Relaxed structures from a DFT study of Si in place of Al paired with C in place of N at the 180° domain wall on (11-20) in wurtzite AlN

They can include metastable forms and reference structures, such as a clean host or a free molecule. Learned potentials proposed many of the starting structures, and made any amorphous part.

The defect with the wall at one place (Al119CN119Si), relaxed in r2SCAN+rVV10:
240
Lattice="9.9454 0 0 0 10.7515 0 -0.0003 2.6871 23.3518" pbc="T T T"
N 2.793 2.967 0.815
Al 4.708 2.979 0.822
N 7.765 2.966 0.814
Al 9.681 2.979 0.821
N 0.306 4.744 0.814
Al 2.221 4.731 0.822
N 5.279 4.743 0.814
Al 7.194 4.73 0.821
N 2.792 8.342 0.816
N 7.765 8.342 0.814
Al 4.708 8.355 0.822
Al 9.681 8.355 0.822
N 0.306 10.119 0.814
Al 2.221 10.106 0.823
N 5.279 10.119 0.814
Al 7.194 10.106 0.82
N 2.803 0.274 2.348
Al 4.693 0.273 2.343
N 7.776 0.274 2.344
Al 9.666 0.273 2.343
N 0.317 2.059 2.345
Al 2.207 2.06 2.344
N 5.289 2.058 2.346
Al 7.18 2.06 2.343
N 2.803 5.65 2.348
Al 4.694 5.648 2.344
N 7.776 5.65 2.347
Al 9.666 5.649 2.344
N 0.316 7.435 2.348
Al 2.207 7.436 2.345
N 5.289 7.434 2.347
Al 7.18 7.435 2.344
N 2.799 2.958 3.897
Al 4.696 2.957 3.9
N 7.771 2.957 3.896
Al 9.668 2.959 3.898
Al 2.21 4.75 3.901
N 5.285 4.75 3.896
Al 7.183 4.749 3.9
N 0.312 4.752 3.897
N 2.798 8.333 3.899
Al 4.696 8.334 3.9
N 7.771 8.332 3.896
Al 9.669 8.335 3.902
N 0.312 10.127 3.894
Al 2.209 10.125 3.902
N 5.284 10.126 3.894
Al 7.182 10.125 3.897
N 0.311 2.062 5.444
N 5.285 2.059 5.449
Al 7.183 2.059 5.449
Al 4.696 5.645 5.45
N 7.771 5.646 5.449
N 5.285 7.436 5.448
Al 4.694 11.018 5.45
N 7.771 11.019 5.443
Al 9.67 11.019 5.45
Al 2.21 2.062 5.451
N 2.798 5.646 5.451
Al 9.67 5.649 5.451
N 0.311 7.44 5.453
Al 2.208 7.439 5.454
Al 7.184 7.438 5.451
N 2.797 11.022 5.452
N 2.8 2.957 7.003
Al 4.696 2.956 6.999
N 7.769 2.959 6.999
Al 9.667 2.965 6.99
Al 2.21 4.749 7.002
N 5.283 4.748 7.001
Al 7.181 4.747 6.998
N 0.313 4.754 7
N 2.793 8.331 7.007
Al 4.691 8.329 7
N 7.771 8.328 7.006
Al 9.671 8.334 7.013
N 0.312 10.127 6.999
Al 2.209 10.127 7.01
N 5.279 10.119 6.996
Al 7.175 10.12 6.992
N 0.319 2.074 8.53
N 5.285 7.423 8.544
N 7.749 11.035 8.521
Al 2.207 2.05 8.553
N 5.289 2.062 8.555
Al 7.178 2.058 8.553
N 2.801 5.645 8.558
Al 4.692 5.642 8.557
N 7.776 5.632 8.555
Al 9.668 5.636 8.562
N 0.315 7.42 8.563
Al 2.208 7.438 8.568
Al 7.173 7.419 8.554
N 2.82 11.024 8.561
Al 4.71 11.016 8.561
Al 9.647 11.037 8.552
N 7.79 2.946 10.1
Al 9.7 2.947 10.072
N 2.783 2.958 10.092
Al 4.699 2.97 10.076
N 0.306 4.718 10.097
Al 2.221 4.726 10.08
N 5.282 4.729 10.085
Al 7.201 4.714 10.083
N 2.821 8.348 10.086
N 7.725 8.297 10.093
Al 9.654 8.336 10.095
Al 4.735 8.356 10.076
Al 2.177 10.098 10.074
N 5.311 10.115 10.081
Al 7.266 10.101 10.078
C 0.216 10.168 10.183
N 4.801 2.042 11.717
Al 7.871 2.02 11.725
N 9.822 1.973 11.746
Al 2.895 2.057 11.733
N 7.293 5.633 11.723
Al 0.409 5.652 11.724
N 2.327 5.654 11.718
Al 5.383 5.657 11.719
Al 2.908 7.42 11.712
N 4.822 7.423 11.72
Al 7.853 7.397 11.723
N 9.761 7.397 11.733
Si 0.436 11.039 11.716
Al 5.398 11.033 11.706
N 7.289 11.029 11.725
N 2.249 11.059 11.771
Al 5.401 2.953 13.239
N 7.297 2.95 13.246
Al 7.884 4.739 13.245
Al 2.915 4.754 13.245
Al 0.429 8.338 13.213
N 2.315 8.343 13.242
Al 5.402 8.338 13.239
N 4.795 10.124 13.24
Al 7.888 10.13 13.228
N 9.815 10.186 13.195
Al 0.437 2.955 13.268
N 2.319 2.969 13.261
N 4.804 4.739 13.251
N 9.776 4.727 13.251
N 7.298 8.346 13.251
Al 2.912 10.124 13.263
Al 2.92 2.066 14.808
N 4.815 2.061 14.799
Al 7.883 2.06 14.804
N 9.781 2.065 14.81
Al 5.398 5.647 14.797
N 7.298 5.646 14.796
Al 0.422 5.654 14.794
N 2.32 5.651 14.798
Al 2.91 7.441 14.796
N 4.809 7.44 14.795
Al 7.885 7.441 14.798
N 9.784 7.457 14.784
Al 0.437 11.04 14.811
N 2.327 11.026 14.811
Al 5.401 11.02 14.794
N 7.304 11.016 14.792
N 4.809 4.752 16.349
N 9.781 4.758 16.348
Al 0.427 8.336 16.346
N 2.324 8.337 16.349
Al 5.398 8.332 16.349
N 7.296 8.333 16.35
N 4.813 10.126 16.347
Al 7.882 10.124 16.349
N 9.782 10.127 16.34
Al 0.426 2.966 16.358
N 2.324 2.963 16.354
Al 5.398 2.96 16.351
N 7.296 2.96 16.35
Al 2.911 4.755 16.35
Al 7.883 4.753 16.35
Al 2.916 10.127 16.358
Al 2.911 2.065 17.906
N 4.809 2.063 17.901
Al 7.883 2.064 17.904
N 9.781 2.064 17.903
Al 0.424 5.65 17.904
N 2.321 5.649 17.902
Al 5.396 5.647 17.903
N 7.294 5.647 17.902
Al 2.91 7.44 17.903
N 4.808 7.439 17.901
Al 7.883 7.439 17.903
N 9.781 7.442 17.898
Al 0.423 11.023 17.902
N 2.321 11.024 17.904
Al 5.398 11.023 17.902
N 7.296 11.023 17.899
Al 0.423 2.96 19.455
N 2.321 2.959 19.456
Al 5.395 2.96 19.454
N 7.293 2.958 19.454
Al 2.909 4.751 19.454
N 4.807 4.752 19.453
Al 7.882 4.75 19.453
N 9.78 4.753 19.453
Al 0.423 8.336 19.452
N 2.321 8.335 19.454
Al 5.396 8.335 19.453
N 7.293 8.334 19.453
Al 2.909 10.126 19.455
N 4.808 10.127 19.453
Al 7.882 10.126 19.453
N 9.78 10.128 19.451
Al 0.424 5.65 21.01
Al 5.397 5.649 21.01
N 2.315 5.651 21.004
N 7.288 5.65 21.003
Al 2.91 7.436 21.01
N 4.801 7.435 21.003
Al 7.883 7.436 21.01
N 9.774 7.436 21.002
Al 0.424 11.025 21.01
N 2.315 11.026 21.004
Al 5.397 11.025 21.01
N 7.288 11.026 21.003
Al 2.911 12.812 21.012
N 4.801 12.81 21.003
Al 7.883 12.812 21.01
N 9.774 12.811 21.003
Al 0.409 2.979 22.532
N 2.325 2.966 22.537
Al 5.381 2.979 22.532
N 7.297 2.966 22.535
Al 2.895 4.73 22.532
N 4.811 4.743 22.535
Al 7.868 4.73 22.532
N 9.783 4.743 22.535
N 2.324 8.342 22.536
N 7.297 8.342 22.535
Al 0.409 8.355 22.532
Al 5.382 8.355 22.532
Al 2.895 10.106 22.533
N 4.811 10.119 22.535
Al 7.868 10.105 22.532
N 9.783 10.119 22.535

The defect with the wall at one place (Al119CN119Si), relaxed in r2SCAN+rVV10:
240
Lattice="9.9454 0 0 0 10.7515 0 -0.0003 2.6871 23.3518" pbc="T T T"
N 2.8 2.967 0.817
Al 4.715 2.979 0.824
N 7.773 2.967 0.816
Al 9.688 2.979 0.823
N 0.314 4.744 0.816
Al 2.229 4.731 0.824
N 5.287 4.743 0.817
Al 7.202 4.731 0.824
N 2.8 8.342 0.817
N 7.773 8.342 0.817
Al 4.715 8.354 0.825
Al 9.689 8.355 0.824
N 0.314 10.119 0.816
Al 2.229 10.106 0.824
N 5.286 10.118 0.817
Al 7.202 10.106 0.823
N 2.812 0.274 2.35
Al 4.702 0.272 2.346
N 7.785 0.274 2.347
Al 9.676 0.273 2.345
N 0.326 2.059 2.347
Al 2.216 2.06 2.346
N 5.298 2.058 2.349
Al 7.189 2.06 2.345
N 2.812 5.649 2.35
Al 4.702 5.648 2.346
N 7.784 5.65 2.349
Al 9.675 5.649 2.346
N 0.325 7.435 2.349
Al 2.216 7.436 2.347
N 5.298 7.434 2.349
Al 7.189 7.436 2.346
N 2.808 2.957 3.9
Al 4.706 2.957 3.903
N 7.781 2.957 3.897
Al 9.679 2.958 3.901
Al 2.22 4.749 3.904
N 5.295 4.75 3.899
Al 7.193 4.749 3.902
N 0.322 4.751 3.899
N 2.808 8.332 3.901
Al 4.706 8.333 3.904
N 7.781 8.333 3.899
Al 9.68 8.335 3.905
N 0.323 10.126 3.896
Al 2.22 10.124 3.905
N 5.295 10.125 3.898
Al 7.193 10.125 3.9
N 0.323 2.061 5.447
Al 7.194 2.06 5.449
N 7.783 11.02 5.446
Al 2.221 2.059 5.453
N 5.296 2.059 5.452
N 2.809 5.645 5.454
Al 4.707 5.645 5.452
N 7.782 5.646 5.451
Al 9.68 5.648 5.453
N 0.322 7.439 5.455
Al 2.22 7.438 5.456
N 5.297 7.436 5.452
Al 7.196 7.438 5.453
N 2.809 11.019 5.454
Al 4.706 11.018 5.454
Al 9.683 11.018 5.453
N 2.81 2.955 7.006
Al 4.706 2.955 7.004
N 7.781 2.959 6.998
Al 9.68 2.961 6.997
Al 2.22 4.747 7.006
N 5.295 4.748 7.004
Al 7.193 4.748 7.001
N 0.324 4.75 7.001
N 2.809 8.329 7.008
Al 4.706 8.329 7.006
N 7.786 8.33 7.006
Al 9.687 8.333 7.018
N 0.326 10.126 7.001
Al 2.225 10.125 7.016
N 5.298 10.118 7.001
Al 7.194 10.123 6.996
N 0.327 2.077 8.54
Al 7.188 2.063 8.545
N 7.764 11.033 8.533
Al 2.223 2.046 8.553
N 5.293 2.067 8.56
N 2.807 5.636 8.563
Al 4.704 5.642 8.555
N 7.784 5.633 8.558
Al 9.684 5.632 8.559
N 0.325 7.419 8.565
Al 2.224 7.437 8.565
N 5.297 7.43 8.554
Al 7.193 7.425 8.551
N 2.837 11.016 8.56
Al 4.728 11.016 8.56
Al 9.674 11.03 8.56
N 2.8 2.945 10.122
Al 9.678 2.929 10.101
Al 4.698 2.952 10.114
N 7.793 2.954 10.106
N 0.327 4.714 10.121
Al 2.217 4.737 10.115
N 5.297 4.737 10.109
Al 7.19 4.741 10.108
N 2.842 8.332 10.11
Al 4.726 8.336 10.114
N 7.766 8.306 10.109
Al 9.667 8.322 10.126
Al 2.217 10.125 10.13
N 5.346 10.122 10.118
Al 7.247 10.112 10.09
C 0.281 10.163 10.2
Al 2.232 2.009 11.64
N 5.309 2.052 11.64
Al 7.208 2.065 11.634
N 2.803 5.649 11.639
N 7.771 5.639 11.643
Al 9.688 5.645 11.637
Al 4.715 5.66 11.633
Al 2.233 7.417 11.623
N 5.291 7.42 11.65
Al 7.201 7.403 11.632
Al 4.742 11.038 11.631
Si 9.646 11.031 11.632
N 0.269 1.963 11.68
N 0.317 7.394 11.65
N 2.857 11.034 11.651
N 7.834 11.056 11.651
Al 0.417 8.367 13.243
N 9.786 10.177 13.216
Al 0.406 2.968 13.294
N 2.313 2.96 13.262
Al 5.393 2.976 13.277
N 7.309 2.965 13.279
Al 2.897 4.726 13.27
N 4.814 4.734 13.273
Al 7.872 4.729 13.28
N 9.786 4.727 13.276
Al 5.397 8.347 13.275
N 7.317 8.346 13.265
N 2.329 8.355 13.264
Al 2.931 10.107 13.27
N 4.85 10.115 13.275
Al 7.853 10.112 13.288
Al 2.915 2.061 14.793
N 4.805 2.059 14.803
Al 7.888 2.064 14.808
N 9.777 2.059 14.816
Al 5.399 5.648 14.796
Al 0.429 5.657 14.789
N 2.318 5.652 14.797
N 7.293 5.655 14.802
Al 2.913 7.44 14.789
N 4.806 7.434 14.801
Al 7.892 7.439 14.796
N 9.783 7.455 14.785
Al 0.438 11.038 14.795
N 2.324 11.024 14.795
Al 5.404 11.026 14.805
N 7.296 11.03 14.81
N 2.325 2.96 16.348
N 9.783 4.76 16.348
Al 0.431 8.336 16.348
N 2.327 8.334 16.348
N 7.298 8.336 16.349
N 9.786 10.129 16.336
Al 0.428 2.968 16.36
Al 5.397 2.962 16.356
N 7.295 2.963 16.356
Al 2.912 4.754 16.351
N 4.81 4.753 16.352
Al 7.885 4.755 16.355
Al 5.399 8.334 16.353
Al 2.914 10.126 16.353
N 4.811 10.127 16.354
Al 7.887 10.126 16.358
Al 2.912 2.065 17.903
N 4.81 2.063 17.904
Al 7.885 2.066 17.907
N 9.783 2.065 17.904
N 2.324 5.648 17.902
Al 5.398 5.647 17.905
N 7.297 5.649 17.904
Al 0.426 5.65 17.904
Al 2.913 7.44 17.903
N 4.811 7.439 17.903
Al 7.885 7.441 17.904
N 9.784 7.443 17.898
Al 0.426 11.024 17.9
N 2.323 11.024 17.9
Al 5.399 11.023 17.907
N 7.298 11.024 17.904
Al 0.427 2.961 19.456
N 2.324 2.959 19.455
Al 5.399 2.96 19.456
N 7.297 2.96 19.457
Al 2.913 4.751 19.454
N 4.81 4.752 19.456
Al 7.885 4.752 19.456
N 9.783 4.753 19.454
Al 0.427 8.336 19.453
N 2.325 8.335 19.454
Al 5.399 8.336 19.456
N 7.297 8.335 19.455
Al 2.913 10.127 19.454
N 4.811 10.128 19.456
Al 7.886 10.127 19.456
N 9.784 10.129 19.451
Al 0.429 5.65 21.011
Al 5.402 5.649 21.012
N 2.32 5.651 21.005
N 7.293 5.651 21.005
Al 2.916 7.437 21.011
N 4.806 7.435 21.005
Al 7.888 7.437 21.012
N 9.779 7.436 21.003
Al 0.429 11.025 21.01
N 2.32 11.026 21.004
Al 5.402 11.025 21.013
N 7.293 11.026 21.006
Al 2.915 12.812 21.012
N 4.806 12.811 21.006
Al 7.888 12.812 21.013
N 9.779 12.811 21.005
Al 0.416 2.979 22.534
N 2.331 2.966 22.537
Al 5.388 2.979 22.535
N 7.303 2.967 22.538
Al 2.902 4.731 22.534
N 4.817 4.743 22.537
Al 7.874 4.73 22.534
N 9.79 4.743 22.536
N 2.331 8.342 22.537
N 7.303 8.342 22.537
Al 0.416 8.355 22.533
Al 5.388 8.354 22.534
Al 2.901 10.106 22.534
N 4.817 10.118 22.538
Al 7.875 10.106 22.534
N 9.79 10.119 22.536

The defect with the wall at one place (Al119CN119Si), relaxed in r2SCAN+rVV10:
240
Lattice="9.9454 0 0 0 10.7515 0 -0.0003 2.6871 23.3518" pbc="T T T"
N 2.8 2.967 0.817
Al 4.715 2.979 0.824
N 7.773 2.967 0.816
Al 9.688 2.979 0.823
N 0.314 4.744 0.817
Al 2.229 4.731 0.824
N 5.286 4.743 0.817
Al 7.202 4.731 0.824
N 2.8 8.342 0.817
N 7.773 8.343 0.817
Al 4.715 8.354 0.824
Al 9.688 8.355 0.824
N 0.314 10.119 0.816
Al 2.229 10.106 0.824
N 5.286 10.118 0.817
Al 7.201 10.106 0.823
N 2.812 0.274 2.349
Al 4.702 0.273 2.346
N 7.785 0.275 2.347
Al 9.675 0.273 2.345
N 0.326 2.059 2.347
Al 2.216 2.06 2.346
N 5.298 2.059 2.349
Al 7.189 2.06 2.345
N 2.812 5.65 2.35
Al 4.703 5.649 2.346
Al 9.675 5.65 2.346
N 7.784 5.65 2.349
N 0.325 7.435 2.35
Al 2.216 7.436 2.347
N 5.298 7.434 2.349
Al 7.189 7.436 2.346
N 2.809 2.958 3.899
Al 4.707 2.958 3.903
N 7.781 2.958 3.897
Al 9.679 2.959 3.9
Al 2.22 4.75 3.904
Al 7.193 4.75 3.902
N 0.322 4.752 3.899
N 5.295 4.75 3.899
N 2.809 8.333 3.901
Al 4.707 8.334 3.903
N 7.782 8.333 3.899
Al 9.68 8.336 3.905
N 0.323 10.127 3.895
Al 2.22 10.125 3.904
N 5.295 10.126 3.898
Al 7.193 10.125 3.9
N 0.324 2.062 5.446
Al 7.195 2.06 5.45
N 7.784 11.021 5.446
Al 2.222 2.061 5.452
N 5.296 2.06 5.452
N 2.81 5.646 5.453
Al 4.708 5.646 5.453
N 7.783 5.647 5.451
Al 9.681 5.649 5.453
N 0.323 7.44 5.454
Al 2.22 7.439 5.455
N 5.297 7.436 5.452
Al 7.196 7.439 5.454
N 2.81 11.021 5.453
Al 4.707 11.019 5.454
Al 9.683 11.02 5.451
N 2.811 2.956 7.004
Al 4.707 2.957 7.004
N 7.782 2.96 6.999
Al 9.681 2.963 6.995
Al 2.221 4.748 7.005
N 5.296 4.749 7.004
Al 7.194 4.749 7.002
N 0.325 4.751 7
N 2.81 8.33 7.008
Al 4.707 8.33 7.005
N 7.787 8.331 7.008
Al 9.688 8.334 7.016
N 0.327 10.128 6.998
Al 2.226 10.126 7.013
N 5.299 10.119 7
Al 7.194 10.123 6.997
N 0.328 2.078 8.537
Al 7.19 2.065 8.548
N 7.764 11.035 8.534
Al 2.224 2.049 8.553
N 5.296 2.068 8.559
N 2.809 5.638 8.562
Al 4.706 5.642 8.558
N 7.785 5.633 8.558
Al 9.685 5.632 8.56
N 0.327 7.418 8.563
Al 2.226 7.438 8.566
N 5.299 7.43 8.553
Al 7.194 7.426 8.554
N 2.841 11.019 8.557
Al 4.733 11.016 8.561
Al 9.673 11.031 8.555
N 2.8 2.944 10.12
N 7.788 2.947 10.113
Al 9.68 2.93 10.095
Al 4.705 2.952 10.109
N 0.322 4.72 10.122
Al 2.221 4.74 10.11
N 5.295 4.744 10.113
Al 7.195 4.743 10.107
N 2.841 8.328 10.111
Al 4.733 8.336 10.108
N 7.763 8.3 10.113
Al 9.672 8.32 10.119
Al 2.223 10.126 10.115
N 5.348 10.129 10.121
Al 7.263 10.115 10.095
C 0.278 10.168 10.192
N 0.293 1.973 11.693
Al 2.225 2.032 11.665
N 5.319 2.054 11.663
Al 7.199 2.075 11.671
N 2.814 5.644 11.661
Al 4.702 5.644 11.665
N 7.784 5.638 11.665
Al 9.675 5.629 11.668
N 0.332 7.399 11.67
Al 2.22 7.435 11.653
N 5.298 7.428 11.671
Al 7.185 7.424 11.665
N 2.859 11.028 11.672
Al 4.729 11.019 11.661
N 7.867 11.044 11.696
Si 9.667 11.015 11.655
N 0.275 10.184 13.142
N 2.793 2.956 13.188
Al 4.714 2.972 13.185
N 7.774 2.968 13.203
Al 9.681 2.971 13.208
N 0.318 4.721 13.193
Al 2.233 4.725 13.183
N 5.283 4.736 13.196
Al 7.198 4.73 13.19
N 7.786 8.345 13.184
N 2.785 8.353 13.193
Al 4.711 8.357 13.183
Al 9.694 8.356 13.159
Al 2.236 10.12 13.168
N 5.312 10.115 13.191
Al 7.216 10.101 13.204
Al 2.897 2.038 14.826
N 4.812 2.05 14.823
Al 7.869 2.046 14.839
N 9.783 2.059 14.837
Al 0.417 5.669 14.82
N 2.33 5.654 14.819
Al 5.385 5.67 14.826
N 7.304 5.661 14.822
Al 2.896 7.42 14.825
N 4.81 7.433 14.819
Al 7.884 7.423 14.822
N 9.802 7.445 14.809
N 2.314 11.023 14.815
Al 5.394 11.041 14.828
N 7.308 11.032 14.831
Al 0.407 11.057 14.833
Al 2.914 4.75 16.348
Al 7.886 4.753 16.35
Al 0.431 8.337 16.349
Al 5.4 8.336 16.346
Al 2.912 10.122 16.347
N 9.778 10.123 16.349
Al 0.429 2.969 16.357
N 2.319 2.962 16.352
Al 5.397 2.962 16.35
N 7.287 2.967 16.359
N 4.804 4.749 16.353
N 9.777 4.754 16.351
N 2.32 8.338 16.355
N 7.293 8.338 16.35
N 4.803 10.123 16.351
Al 7.888 10.123 16.356
Al 2.911 2.063 17.907
N 4.808 2.063 17.904
Al 7.882 2.064 17.91
N 9.781 2.065 17.905
Al 0.425 5.65 17.907
N 2.323 5.646 17.902
Al 5.397 5.647 17.907
N 7.295 5.648 17.904
Al 2.913 7.438 17.907
N 4.81 7.44 17.902
Al 7.883 7.439 17.906
N 9.781 7.441 17.901
Al 0.425 11.024 17.906
N 2.322 11.022 17.9
Al 5.396 11.023 17.906
N 7.295 11.023 17.905
Al 0.425 2.96 19.457
N 2.322 2.958 19.456
Al 5.397 2.959 19.456
N 7.295 2.959 19.458
Al 2.911 4.751 19.455
N 4.809 4.752 19.456
Al 7.884 4.752 19.455
N 9.782 4.752 19.455
Al 0.425 8.335 19.454
N 2.323 8.334 19.456
Al 5.398 8.335 19.455
N 7.296 8.335 19.456
Al 2.911 10.126 19.454
N 4.809 10.127 19.455
Al 7.884 10.127 19.457
N 9.782 10.128 19.454
Al 0.428 5.65 21.012
Al 5.401 5.649 21.012
N 2.319 5.65 21.005
N 7.292 5.651 21.006
Al 2.914 7.436 21.012
N 4.805 7.435 21.005
Al 7.887 7.436 21.012
N 9.778 7.436 21.005
Al 0.428 11.025 21.012
N 2.319 11.026 21.005
Al 5.4 11.025 21.012
N 7.291 11.026 21.006
Al 2.914 12.812 21.012
N 4.805 12.811 21.006
Al 7.887 12.812 21.013
N 9.778 12.811 21.006
Al 0.415 2.979 22.534
N 2.33 2.966 22.538
Al 5.387 2.979 22.535
N 7.302 2.967 22.538
Al 2.901 4.731 22.534
N 4.816 4.743 22.538
Al 7.873 4.731 22.534
N 9.789 4.743 22.537
N 2.33 8.342 22.538
N 7.302 8.342 22.538
Al 0.415 8.354 22.534
Al 5.387 8.354 22.534
Al 2.901 10.106 22.534
N 4.816 10.118 22.537
Al 7.874 10.106 22.535
N 9.789 10.118 22.537

The defect with the wall at one place (Al119CN119Si), relaxed in r2SCAN+rVV10:
240
Lattice="9.9454 0 0 0 10.7515 0 -0.0003 2.6871 23.3518" pbc="T T T"
N 2.801 2.967 0.817
Al 4.716 2.979 0.824
N 7.773 2.967 0.816
Al 9.688 2.979 0.823
N 0.314 4.743 0.817
Al 2.229 4.731 0.824
N 5.287 4.743 0.817
Al 7.202 4.731 0.824
N 2.8 8.342 0.818
N 7.773 8.342 0.817
Al 4.716 8.355 0.824
Al 9.689 8.355 0.824
N 0.314 10.118 0.816
Al 2.229 10.106 0.824
N 5.287 10.118 0.817
Al 7.202 10.106 0.823
N 2.812 0.274 2.349
Al 4.703 0.273 2.346
N 7.785 0.275 2.347
Al 9.676 0.273 2.345
N 0.326 2.059 2.347
Al 2.217 2.06 2.346
N 5.298 2.059 2.349
Al 7.189 2.06 2.345
N 2.812 5.65 2.35
Al 4.703 5.649 2.346
Al 9.676 5.649 2.346
N 7.785 5.65 2.349
N 0.326 7.435 2.35
Al 2.216 7.436 2.347
N 5.298 7.434 2.349
Al 7.189 7.436 2.346
N 2.809 2.958 3.899
Al 4.707 2.958 3.903
N 7.781 2.958 3.897
Al 9.679 2.959 3.9
Al 2.22 4.75 3.903
N 0.322 4.752 3.899
N 5.295 4.75 3.899
Al 7.193 4.75 3.902
N 2.809 8.333 3.9
Al 4.707 8.334 3.903
N 7.782 8.333 3.899
Al 9.68 8.335 3.904
N 0.323 10.127 3.895
Al 2.22 10.125 3.904
N 5.295 10.126 3.898
Al 7.193 10.125 3.9
N 0.324 2.062 5.446
Al 7.195 2.06 5.45
N 7.784 11.021 5.446
Al 2.222 2.061 5.452
N 5.296 2.06 5.452
N 2.81 5.646 5.453
Al 4.707 5.646 5.452
N 7.782 5.647 5.451
Al 9.681 5.649 5.452
N 0.323 7.44 5.454
Al 2.22 7.439 5.455
N 5.297 7.436 5.451
Al 7.196 7.439 5.454
N 2.81 11.021 5.453
Al 4.707 11.019 5.454
Al 9.683 11.02 5.451
N 2.811 2.956 7.004
Al 4.706 2.957 7.004
N 7.782 2.96 6.999
Al 9.681 2.963 6.994
Al 2.221 4.747 7.005
N 5.295 4.749 7.004
Al 7.193 4.749 7.001
N 0.324 4.751 7
N 2.809 8.33 7.007
Al 4.706 8.33 7.005
N 7.786 8.331 7.007
Al 9.687 8.334 7.016
N 0.327 10.128 6.998
Al 2.225 10.126 7.013
N 5.299 10.119 7
Al 7.194 10.123 6.997
N 0.327 2.079 8.537
Al 7.189 2.064 8.547
N 7.763 11.035 8.534
Al 2.224 2.048 8.552
N 5.295 2.068 8.559
N 2.808 5.637 8.562
Al 4.705 5.642 8.557
N 7.785 5.633 8.558
Al 9.684 5.632 8.56
N 0.326 7.419 8.563
Al 2.225 7.437 8.565
N 5.298 7.43 8.553
Al 7.194 7.426 8.553
N 2.841 11.019 8.556
Al 4.733 11.017 8.561
Al 9.672 11.032 8.554
N 2.8 2.944 10.12
N 7.787 2.948 10.111
Al 9.68 2.928 10.096
Al 4.705 2.951 10.11
N 0.322 4.719 10.121
Al 2.22 4.741 10.111
N 5.294 4.743 10.111
Al 7.194 4.743 10.108
N 2.84 8.329 10.11
Al 4.732 8.336 10.109
N 7.763 8.301 10.113
Al 9.672 8.32 10.121
Al 2.222 10.127 10.117
N 5.349 10.128 10.12
Al 7.263 10.116 10.097
C 0.278 10.167 10.191
Al 2.222 7.436 11.647
N 0.286 1.977 11.694
Al 2.228 2.034 11.661
N 5.314 2.059 11.665
Al 7.201 2.077 11.666
N 2.809 5.639 11.663
Al 4.704 5.643 11.658
N 7.778 5.633 11.666
Al 9.676 5.627 11.662
N 0.325 7.403 11.672
N 5.293 7.432 11.671
Al 7.186 7.425 11.659
N 2.855 11.023 11.672
Al 4.73 11.018 11.655
N 7.862 11.038 11.697
Si 9.668 11.015 11.651
N 2.804 2.954 13.207
Al 4.7 2.956 13.214
N 7.782 2.962 13.223
Al 9.665 2.954 13.241
N 0.325 4.727 13.214
Al 2.216 4.744 13.213
N 5.294 4.742 13.215
Al 7.184 4.748 13.22
N 2.802 8.348 13.207
Al 4.7 8.338 13.212
N 7.789 8.339 13.208
Al 9.675 8.335 13.187
Al 2.223 10.135 13.193
N 5.317 10.123 13.213
Al 7.198 10.119 13.235
N 0.29 10.184 13.156
Al 2.231 2.042 14.742
Al 7.191 2.043 14.745
N 5.278 2.053 14.747
N 2.795 5.656 14.741
Al 4.712 5.668 14.736
N 7.776 5.658 14.742
Al 9.691 5.673 14.732
N 0.313 7.448 14.73
Al 2.229 7.422 14.733
N 5.285 7.432 14.741
Al 7.202 7.42 14.736
N 2.788 11.023 14.739
Al 4.711 11.039 14.735
Al 9.68 11.059 14.747
N 0.316 2.057 14.756
N 7.773 11.035 14.753
Al 0.42 2.986 16.386
N 2.334 2.968 16.375
Al 5.383 2.982 16.382
N 7.3 2.97 16.375
Al 2.901 4.734 16.38
N 4.815 4.746 16.373
Al 7.876 4.734 16.378
N 9.792 4.749 16.371
N 2.33 8.339 16.373
N 7.302 8.343 16.373
Al 0.416 8.354 16.377
Al 5.386 8.355 16.378
Al 2.899 10.104 16.379
N 4.814 10.119 16.372
Al 7.875 10.105 16.384
N 9.793 10.119 16.367
Al 2.916 2.061 17.904
Al 7.886 2.063 17.903
N 9.778 2.061 17.906
Al 5.401 5.65 17.902
Al 0.429 5.651 17.903
N 2.319 5.651 17.907
N 7.293 5.651 17.905
Al 2.916 7.436 17.903
N 4.806 7.436 17.905
Al 7.887 7.437 17.902
N 9.778 7.437 17.903
Al 0.43 11.026 17.901
N 2.319 11.026 17.904
Al 5.4 11.025 17.901
N 7.293 11.027 17.906
N 4.806 12.811 17.907
Al 0.426 2.961 19.459
N 2.324 2.958 19.456
Al 5.399 2.96 19.458
N 7.297 2.958 19.456
Al 2.913 4.75 19.458
N 4.811 4.752 19.455
Al 7.885 4.75 19.457
N 9.783 4.753 19.455
Al 0.426 8.336 19.456
N 2.324 8.334 19.455
Al 5.399 8.336 19.457
N 7.297 8.334 19.455
Al 2.913 10.126 19.457
N 4.81 10.128 19.455
Al 7.885 10.126 19.458
N 9.783 10.129 19.453
Al 0.429 5.649 21.012
Al 5.401 5.649 21.012
N 2.32 5.651 21.006
N 7.292 5.651 21.006
Al 2.915 7.437 21.012
N 4.806 7.435 21.006
Al 7.888 7.437 21.012
N 9.779 7.435 21.005
Al 0.429 11.025 21.011
N 2.32 11.026 21.006
Al 5.401 11.025 21.012
N 7.292 11.026 21.006
Al 2.915 12.812 21.012
N 4.806 12.811 21.006
Al 7.888 12.812 21.012
N 9.779 12.811 21.006
Al 0.415 2.979 22.534
N 2.331 2.966 22.538
Al 5.388 2.979 22.535
N 7.303 2.967 22.538
Al 2.902 4.731 22.535
N 4.817 4.743 22.538
Al 7.874 4.73 22.534
N 9.789 4.743 22.537
N 2.33 8.342 22.538
N 7.303 8.342 22.538
Al 0.415 8.354 22.534
Al 5.388 8.354 22.535
Al 2.901 10.106 22.535
N 4.817 10.118 22.538
Al 7.874 10.106 22.535
N 9.789 10.118 22.537
